Relaxed point defects in Si2BAs (I-42d)

Each is one defect in a periodic cell, named by the atoms that it adds and removes. Nearby atoms may have rearranged, and its site needn't be the most stable one. Unless it was free, the lattice is the bulk crystal's, which may come from another functional.

One interstitial Sb atom (As12B12SbSi24, charge -3), loosely relaxed in r2SCAN:
49
Lattice="2.5426 -7.6278 -5.0219 2.5426 7.6278 -5.0219 7.6278 -2.5426 5.0219" pbc="T T T"
B 5.133 -2.575 -7.573
Si 3.899 1.572 -6.393
Si 6.393 -1.608 -6.297
Si 4.072 -3.341 -6.065
B 2.653 2.501 -5.157
B 7.652 -2.559 -5.06
As 5.108 0.009 -5.065
As 5.174 -5.074 -5.014
B 2.549 7.534 -5.014
B 2.647 -2.435 -4.936
As 10.072 -0.06 -4.928
Si 3.521 -6.357 -3.842
Si 6.788 -3.862 -3.773
Si 11.775 -3.885 -3.772
Si 6.701 1.265 -3.814
Si 3.512 3.793 -3.831
Si 8.5 -1.299 -3.722
Si 3.512 -1.158 -3.695
B 2.608 -5.087 -2.599
As 10.19 -2.597 -2.563
As 5.13 -2.523 -2.586
As 5.096 2.546 -2.582
As 5.1 -7.627 -2.543
B 7.661 -5.131 -2.509
B 2.47 0.028 -2.532
B 7.589 0.001 -2.52
As 10.162 2.52 -2.528
Si 3.711 0.999 -1.378
Si 6.362 4.201 -1.356
As 9.856 -7.159 -1.316
Si 9.021 -4.29 -1.324
Si 3.863 -4.111 -1.32
Si 1.244 -0.953 -1.298
Si 6.324 -0.936 -1.262
Si 6.391 -6.066 -1.246
Si 8.876 0.91 -1.245
As 7.716 -2.691 -0.224
B 4.916 0.033 -0.184
As 2.554 -2.547 -0.076
As 7.589 2.593 -0.104
B 5.108 -5.077 -0.047
Si 5.71 1.567 0.885
Si 9.444 -1.498 0.964
Si 9.249 -6.357 1.221
Si 6.097 -3.787 1.18
Si 4.135 -1.239 1.175
Sb 7.306 -0.342 1.372
B 5.101 -2.507 2.406
Si 6.326 -1.699 3.839

One interstitial Sb atom (As12B12SbSi24, charge -1), loosely relaxed in r2SCAN:
49
Lattice="2.5426 -7.6278 -5.0219 2.5426 7.6278 -5.0219 7.6278 -2.5426 5.0219" pbc="T T T"
B 5.057 -2.5 -7.539
Si 6.426 -1.661 -6.423
Si 3.836 -3.475 -6.28
As 3.361 0.927 -5.189
As 5.127 -5.089 -5.06
B 7.586 -2.595 -5.107
B 2.587 -2.481 -5.082
As 10.153 -0.013 -4.994
As 5.102 5.018 -4.968
B 2.553 7.586 -5.031
Sb 5.473 -0.189 -4.684
B 2.446 2.638 -4.605
Si 11.759 -3.935 -3.901
Si 8.483 -1.319 -3.871
Si 3.559 -6.393 -3.838
Si 6.651 -3.808 -3.757
Si 3.451 -1.334 -3.645
Si 3.555 3.839 -3.593
Si 6.964 1.373 -3.513
As 10.083 -2.695 -2.878
B 2.683 -5.051 -2.675
As 5.135 -7.633 -2.552
B 7.645 -5.057 -2.526
B 7.647 5.064 -2.488
As 5.057 -2.627 -2.383
B 7.746 -0.102 -2.42
B 2.538 -0.024 -2.399
As 5.172 2.513 -2.432
Si 11.101 -0.714 -2.207
Si 9.283 0.644 -1.36
Si 6.4 -6.03 -1.261
Si 8.938 -4.07 -1.293
Si 8.874 -9.235 -1.196
Si 3.815 -4.239 -1.175
Si 1.299 -1.01 -1.196
Si 6.406 -0.983 -1.197
Si 3.862 0.927 -1.218
Si 6.413 4.08 -1.193
As 7.714 2.393 -0.158
B 5.132 -0.019 0.028
B 5.176 -5.09 0.053
As 7.69 -2.518 0.054
Si 9.303 -6.282 1.159
Si 6.085 1.312 1.24
Si 6.118 -3.791 1.281
Si 4.179 -1.302 1.258
Si 9.11 -1.25 1.503
As 7.709 -5.115 2.51
As 7.517 0.041 2.632

One interstitial Sb atom (As12B12SbSi24, charge +1), loosely relaxed in r2SCAN:
49
Lattice="2.5426 -7.6278 -5.0219 2.5426 7.6278 -5.0219 7.6278 -2.5426 5.0219" pbc="T T T"
B 5.015 -2.548 -7.515
B 5.071 2.555 -7.486
As 5.216 -0.539 -6.889
Si 6.91 -2.006 -6.586
Si 3.809 -3.517 -6.185
Si 3.646 1.78 -6.239
As 5.086 -5.101 -4.963
B 12.689 -2.528 -5.002
As 10.164 -0.026 -4.99
B 7.681 -2.599 -4.903
Sb 4.809 0.237 -4.568
Si 11.643 -3.778 -3.845
Si 3.478 -6.41 -3.684
Si 6.655 -3.833 -3.715
Si 8.544 -1.222 -3.739
Si 3.555 3.903 -3.742
Si 3.304 -1.431 -3.557
Si 6.828 1.382 -3.64
As 5.292 -7.658 -2.623
B 7.621 -5.093 -2.479
As 5.076 -2.563 -2.452
As 10.086 -2.484 -2.483
B 7.672 0.028 -2.465
As 10.179 2.549 -2.472
As 5.102 2.593 -2.459
B 2.477 0.029 -2.427
Si 6.394 -0.938 -1.261
Si 8.909 -9.195 -1.243
Si 6.391 -6.056 -1.206
Si 3.818 -4.144 -1.207
Si 8.882 -4.117 -1.222
Si 1.231 -0.936 -1.196
Si 3.82 0.971 -1.219
Si 8.882 1.01 -1.196
Si 6.393 4.167 -1.227
B 5.128 -5.065 0.016
B 10.121 -5.116 0.031
As 2.593 -2.502 0.005
As 7.652 -2.511 0.018
B 5.153 0.029 -0.035
As 7.572 2.533 -0.009
B 10.079 0.141 0.095
Si 4.277 -1.277 1.181
Si 9.188 -6.384 1.283
Si 6.09 -3.8 1.276
Si 9.187 -1.22 1.312
Si 6.035 1.283 1.284
B 5.13 -2.533 2.507
As 7.619 0.038 2.556

One interstitial Sb atom (As12B12SbSi24, charge -2, atomic moments summing to 0.5 μB), loosely relaxed in r2SCAN:
49
Lattice="2.5426 -7.6278 -5.0219 2.5426 7.6278 -5.0219 7.6278 -2.5426 5.0219" pbc="T T T"
B 5.117 -2.586 -7.576
Si 3.891 1.566 -6.392
Si 6.372 -1.602 -6.302
Si 4.03 -3.395 -6.111
B 2.651 2.504 -5.156
B 7.641 -2.553 -5.07
As 5.096 0.002 -5.058
As 5.153 -5.088 -5.024
B 2.636 -2.464 -4.955
B 2.551 7.527 -5.004
As 10.061 -0.073 -4.921
Si 3.524 -6.37 -3.833
Si 6.766 -3.859 -3.794
Si 11.76 -3.885 -3.77
Si 6.69 1.266 -3.809
Si 3.519 3.789 -3.831
Si 8.494 -1.309 -3.718
Si 3.518 -1.199 -3.701
B 2.608 -5.098 -2.592
As 10.181 -2.595 -2.553
As 5.128 -2.534 -2.576
As 5.102 2.553 -2.579
As 5.097 -7.627 -2.535
B 7.637 -5.109 -2.504
B 2.507 -0.004 -2.519
B 7.588 -0.001 -2.518
As 10.174 2.519 -2.528
As 9.764 -7.177 -1.372
Si 3.743 0.993 -1.359
Si 6.376 4.214 -1.363
Si 9.004 -4.277 -1.315
Si 3.859 -4.122 -1.314
Si 1.262 -0.966 -1.282
Si 6.33 -0.945 -1.262
Si 8.884 0.913 -1.262
Si 6.381 -6.066 -1.245
Si 8.86 -9.329 -1.145
As 7.709 -2.681 -0.192
B 4.948 0.032 -0.15
As 2.571 -2.55 -0.056
As 7.594 2.615 -0.126
B 5.105 -5.08 -0.035
Si 5.68 1.635 0.865
Si 9.478 -1.52 0.986
Si 9.246 -6.376 1.219
Si 6.101 -3.802 1.196
Si 4.138 -1.225 1.197
Sb 7.44 -0.169 1.261
B 5.139 -2.488 2.409

One interstitial Sb atom (As12B12SbSi24, atomic moments summing to 0.5 μB), loosely relaxed in r2SCAN:
49
Lattice="2.5426 -7.6278 -5.0219 2.5426 7.6278 -5.0219 7.6278 -2.5426 5.0219" pbc="T T T"
B 5.045 -2.53 -7.505
Si 6.472 -1.721 -6.401
Si 3.821 -3.524 -6.259
As 4.431 1.952 -5.312
B 7.635 -2.639 -5.064
As 5.112 -5.118 -5.035
As 10.142 -0.055 -5.048
B 7.687 2.484 -4.971
As 5.081 5.072 -4.968
Sb 5.286 -0.315 -4.77
B 2.522 2.563 -4.785
Si 3.516 -6.405 -3.83
Si 6.665 -3.852 -3.755
Si 11.758 -3.887 -3.8
Si 8.533 -1.355 -3.815
Si 3.401 -1.428 -3.607
Si 6.886 1.239 -3.579
Si 3.506 3.855 -3.611
B 2.634 -5.033 -2.699
As 10.104 -2.68 -2.631
As 5.103 -7.647 -2.541
B 7.632 -5.116 -2.508
B 7.638 5.05 -2.502
As 5.087 -2.639 -2.406
B 2.546 -0.053 -2.43
B 7.726 -0.112 -2.426
As 5.15 2.501 -2.442
Si 10.88 -0.567 -2.197
Si 6.361 -6.065 -1.253
Si 9.105 0.79 -1.307
Si 8.878 -4.146 -1.238
Si 1.269 -0.996 -1.207
Si 6.391 -0.998 -1.221
Si 3.856 0.917 -1.225
Si 6.423 4.064 -1.204
Si 3.762 -4.235 -1.142
B 10.17 -5.083 -0.038
As 7.662 -2.562 0.046
B 5.126 -0.037 0.02
As 7.692 2.434 -0.042
B 10.153 5.034 0.003
Si 9.205 -6.327 1.149
Si 6.069 -3.828 1.275
Si 4.167 -1.296 1.267
Si 6.075 1.256 1.262
Si 9.22 -1.321 1.375
As 7.66 -5.096 2.518
As 7.618 -0.02 2.552
Si 6.355 -1.628 3.777
